Relaxed structures: PoCl

In PoCl, a fraction x of the Po atoms was replaced by Te. Every composition used one cell of 8 atoms with 4 of these sites, and the atoms and the lattice relaxed.

PoCl (C2/m), relaxed in optPBE-vdW (VASP):
{"group": "C2/m", "cell": {"a": 13.986, "b": 4.285, "c": 10.773, "beta": 125.62}, "sites": [["Cl", "4i", 0.1073, 0, 0.9464], ["Cl", "4i", 0.1367, 0.5, 0.6821], ["Po", "4i", 0.0703, 0, 0.336], ["Po", "4i", 0.2082, 0.5, 0.2953]]}

PoCl (C2/m), relaxed in r2SCAN+D3(BJ)-ATM (our DFT code):
{"group": "C2/m", "cell": {"a": 13.76, "b": 4.248, "c": 10.445, "beta": 125.03}, "sites": [["Cl", "4i", 0.1067, 0, 0.9442], ["Cl", "4i", 0.1381, 0.5, 0.6806], ["Po", "4i", 0.0699, 0, 0.3413], ["Po", "4i", 0.2031, 0.5, 0.2914]]}

Po3TeCl4 (Cm), relaxed in rVV10 (our DFT code):
{"group": "Cm", "cell": {"a": 13.731, "b": 4.279, "c": 10.308, "beta": 124.73}, "sites": [["Cl", "2a", 0.1048, 0, 0.9467], ["Cl", "2a", 0.1391, 0.5, 0.6856], ["Cl", "2a", 0.3686, 0, 0.3164], ["Cl", "2a", 0.388, 0.5, 0.0454], ["Po", "2a", 0.0696, 0, 0.3406], ["Po", "2a", 0.207, 0.5, 0.2897], ["Po", "2a", 0.2959, 0, 0.7141], ["Te", "2a", 0.4269, 0.5, 0.6615]]}

Po3TeCl4 (Cm), relaxed in optPBE-vdW (VASP):
{"group": "Cm", "cell": {"a": 14.059, "b": 4.242, "c": 10.884, "beta": 126.26}, "sites": [["Cl", "2a", 0.1082, 0, 0.9462], ["Cl", "2a", 0.1379, 0.5, 0.6822], ["Cl", "2a", 0.3542, 0, 0.3142], ["Cl", "2a", 0.3996, 0.5, 0.0618], ["Po", "2a", 0.2065, 0.5, 0.2966], ["Po", "2a", 0.2904, 0, 0.7], ["Po", "2a", 0.4307, 0.5, 0.6643], ["Te", "2a", 0.0725, 0, 0.3348]]}

Po3TeCl4 (Cm), relaxed in r2SCAN+D3(BJ)-ATM (our DFT code):
{"group": "Cm", "cell": {"a": 13.848, "b": 4.201, "c": 10.593, "beta": 125.8}, "sites": [["Cl", "2a", 0.0998, 0, 0.936], ["Cl", "2a", 0.1477, 0.5, 0.6854], ["Cl", "2a", 0.3601, 0, 0.3174], ["Cl", "2a", 0.3928, 0.5, 0.0555], ["Po", "2a", 0.0689, 0, 0.3402], ["Po", "2a", 0.2058, 0.5, 0.2975], ["Po", "2a", 0.2974, 0, 0.7064], ["Te", "2a", 0.4275, 0.5, 0.6617]]}

Po3TeCl4 (Cm), relaxed in HSE06+D3(BJ) (our DFT code):
{"group": "Cm", "cell": {"a": 13.49, "b": 4.144, "c": 10.242, "beta": 125.14}, "sites": [["Cl", "2a", 0.1031, 0, 0.9378], ["Cl", "2a", 0.1447, 0.5, 0.6836], ["Cl", "2a", 0.363, 0, 0.3186], ["Cl", "2a", 0.3904, 0.5, 0.0532], ["Po", "2a", 0.0662, 0, 0.3421], ["Po", "2a", 0.2026, 0.5, 0.2939], ["Po", "2a", 0.3001, 0, 0.7102], ["Te", "2a", 0.43, 0.5, 0.6607]]}

Po3TeCl4 (Cm), relaxed in LDA (CP2K) (doubtful: it relaxed to a cell whose proportions differ from the given one's by over 8%):
{"group": "Cm", "cell": {"a": 13.182, "b": 4.25, "c": 9.393, "beta": 122.6}, "sites": [["Cl", "2a", 0.1072, 0, 0.9501], ["Cl", "2a", 0.1362, 0.5, 0.6837], ["Cl", "2a", 0.3717, 0, 0.3211], ["Cl", "2a", 0.3847, 0.5, 0.0438], ["Po", "2a", 0.0771, 0, 0.3586], ["Po", "2a", 0.1998, 0.5, 0.2718], ["Po", "2a", 0.3043, 0, 0.73], ["Te", "2a", 0.4191, 0.5, 0.6409]]}

PoTeCl2 (C2/m), relaxed in rVV10 (our DFT code):
{"group": "C2/m", "cell": {"a": 13.422, "b": 4.227, "c": 10.534, "beta": 125.46}, "sites": [["Cl", "4i", 0.1144, 0, 0.9517], ["Cl", "4i", 0.1274, 0.5, 0.6825], ["Po", "4i", 0.0604, 0, 0.3378], ["Te", "4i", 0.1957, 0.5, 0.2927]]}

PoTeCl2 (C2/m), relaxed in optPBE-vdW (VASP):
{"group": "C2/m", "cell": {"a": 13.57, "b": 4.208, "c": 10.864, "beta": 125.86}, "sites": [["Cl", "4i", 0.1092, 0, 0.9424], ["Cl", "4i", 0.1325, 0.5, 0.6801], ["Po", "4i", 0.0617, 0, 0.3381], ["Te", "4i", 0.199, 0.5, 0.3007]]}

PoTeCl2 (C2/m), relaxed in r2SCAN+D3(BJ)-ATM (our DFT code):
{"group": "C2/m", "cell": {"a": 13.423, "b": 4.161, "c": 10.447, "beta": 125.32}, "sites": [["Cl", "4i", 0.1104, 0, 0.9385], ["Cl", "4i", 0.1333, 0.5, 0.6754], ["Po", "4i", 0.0609, 0, 0.3464], ["Te", "4i", 0.1895, 0.5, 0.2957]]}

PoTeCl2 (C2/m), relaxed in HSE06+D3(BJ) (our DFT code):
{"group": "C2/m", "cell": {"a": 13.237, "b": 4.091, "c": 10.08, "beta": 124.97}, "sites": [["Cl", "4i", 0.1122, 0, 0.9409], ["Cl", "4i", 0.1333, 0.5, 0.6736], ["Po", "4i", 0.0605, 0, 0.3497], ["Te", "4i", 0.1858, 0.5, 0.291]]}

PoTeCl2 (C2/m), relaxed in LDA (CP2K):
{"group": "C2/m", "cell": {"a": 13.195, "b": 4.166, "c": 9.726, "beta": 124.56}, "sites": [["Cl", "4i", 0.1174, 0, 0.9527], ["Cl", "4i", 0.1325, 0.5, 0.6753], ["Po", "4i", 0.0683, 0, 0.3527], ["Te", "4i", 0.1895, 0.5, 0.2799]]}

PoTe3Cl4 (Cm), relaxed in rVV10 (our DFT code):
{"group": "Cm", "cell": {"a": 13.501, "b": 4.182, "c": 10.582, "beta": 125.86}, "sites": [["Cl", "2a", 0.1075, 0, 0.9415], ["Cl", "2a", 0.1439, 0.5, 0.6865], ["Cl", "2a", 0.3746, 0, 0.3216], ["Cl", "2a", 0.385, 0.5, 0.0481], ["Po", "2a", 0.0583, 0, 0.3374], ["Te", "2a", 0.1963, 0.5, 0.2968], ["Te", "2a", 0.3015, 0, 0.7051], ["Te", "2a", 0.433, 0.5, 0.663]]}

PoTe3Cl4 (Cm), relaxed in optPBE-vdW (VASP):
{"group": "Cm", "cell": {"a": 13.69, "b": 4.149, "c": 11.187, "beta": 126.79}, "sites": [["Cl", "2a", 0.1077, 0.5, 0.6687], ["Cl", "2a", 0.1126, 0, 0.9453], ["Cl", "2a", 0.3462, 0, 0.3007], ["Cl", "2a", 0.4045, 0.5, 0.0715], ["Po", "2a", 0.4458, 0.5, 0.6699], ["Te", "2a", 0.0726, 0, 0.3399], ["Te", "2a", 0.2074, 0.5, 0.3071], ["Te", "2a", 0.3032, 0, 0.6969]]}

PoTe3Cl4 (Cm), relaxed in r2SCAN+D3(BJ)-ATM (our DFT code):
{"group": "Cm", "cell": {"a": 13.572, "b": 4.101, "c": 10.773, "beta": 126.29}, "sites": [["Cl", "2a", 0.1116, 0, 0.9417], ["Cl", "2a", 0.1133, 0.5, 0.6707], ["Cl", "2a", 0.3445, 0, 0.3072], ["Cl", "2a", 0.4013, 0.5, 0.074], ["Po", "2a", 0.4469, 0.5, 0.6612], ["Te", "2a", 0.0715, 0, 0.344], ["Te", "2a", 0.1993, 0.5, 0.302], ["Te", "2a", 0.3115, 0, 0.6992]]}

PoTe3Cl4 (Cm), relaxed in HSE06+D3(BJ) (our DFT code):
{"group": "Cm", "cell": {"a": 13.25, "b": 4.052, "c": 10.257, "beta": 125.49}, "sites": [["Cl", "2a", 0.112, 0, 0.9431], ["Cl", "2a", 0.1296, 0.5, 0.6746], ["Cl", "2a", 0.3517, 0, 0.3194], ["Cl", "2a", 0.3947, 0.5, 0.0676], ["Po", "2a", 0.4432, 0.5, 0.6545], ["Te", "2a", 0.0664, 0, 0.3435], ["Te", "2a", 0.1923, 0.5, 0.2957], ["Te", "2a", 0.3101, 0, 0.7015]]}

PoTe3Cl4 (Cm), relaxed in LDA (CP2K) (doubtful: it relaxed to a cell whose proportions differ from the given one's by over 8%):
{"group": "Cm", "cell": {"a": 13.167, "b": 4.117, "c": 9.89, "beta": 125.14}, "sites": [["Cl", "2a", 0.1182, 0, 0.9544], ["Cl", "2a", 0.1316, 0.5, 0.676], ["Cl", "2a", 0.3582, 0, 0.319], ["Cl", "2a", 0.389, 0.5, 0.0551], ["Po", "2a", 0.435, 0.5, 0.6516], ["Te", "2a", 0.0702, 0, 0.3472], ["Te", "2a", 0.1928, 0.5, 0.2857], ["Te", "2a", 0.305, 0, 0.7111]]}

TeCl (C2/m), relaxed in r2SCAN+D3(BJ) (our DFT code):
{"group": "C2/m", "cell": {"a": 13.679, "b": 4.059, "c": 10.684, "beta": 126.95}, "sites": [["Cl", "4i", 0.1036, 0, 0.9332], ["Cl", "4i", 0.1513, 0.5, 0.6829], ["Te", "4i", 0.0681, 0, 0.3408], ["Te", "4i", 0.1979, 0.5, 0.3023]]}

TeCl (C2/m), relaxed in rVV10 (our DFT code):
{"group": "C2/m", "cell": {"a": 13.591, "b": 4.134, "c": 10.636, "beta": 126.48}, "sites": [["Cl", "4i", 0.1089, 0, 0.9433], ["Cl", "4i", 0.1433, 0.5, 0.6843], ["Te", "4i", 0.0655, 0, 0.3354], ["Te", "4i", 0.1999, 0.5, 0.2984]]}

TeCl (C2/m), relaxed in optPBE-vdW (VASP):
{"group": "C2/m", "cell": {"a": 13.923, "b": 4.112, "c": 10.988, "beta": 127.3}, "sites": [["Cl", "4i", 0.1035, 0, 0.9346], ["Cl", "4i", 0.1499, 0.5, 0.6826], ["Te", "4i", 0.0684, 0, 0.3375], ["Te", "4i", 0.2015, 0.5, 0.3043]]}

TeCl (C2/m), relaxed in r2SCAN+D3(BJ)-ATM (our DFT code):
{"group": "C2/m", "cell": {"a": 13.731, "b": 4.061, "c": 10.746, "beta": 127.05}, "sites": [["Cl", "4i", 0.1029, 0, 0.9323], ["Cl", "4i", 0.1519, 0.5, 0.6827], ["Te", "4i", 0.0684, 0, 0.3404], ["Te", "4i", 0.1984, 0.5, 0.3032]]}

TeCl (C2/m), relaxed in HSE06+D3(BJ) (our DFT code):
{"group": "C2/m", "cell": {"a": 13.375, "b": 4.006, "c": 10.416, "beta": 126.34}, "sites": [["Cl", "4i", 0.1055, 0, 0.9351], ["Cl", "4i", 0.1486, 0.5, 0.6811], ["Te", "4i", 0.0653, 0, 0.3402], ["Te", "4i", 0.1965, 0.5, 0.3011]]}

TeCl (C2/m), relaxed in LDA (CP2K):
{"group": "C2/m", "cell": {"a": 13.178, "b": 4.066, "c": 9.997, "beta": 125.82}, "sites": [["Cl", "4i", 0.1121, 0, 0.9467], ["Cl", "4i", 0.1419, 0.5, 0.6818], ["Te", "4i", 0.0682, 0, 0.3453], ["Te", "4i", 0.196, 0.5, 0.2914]]}
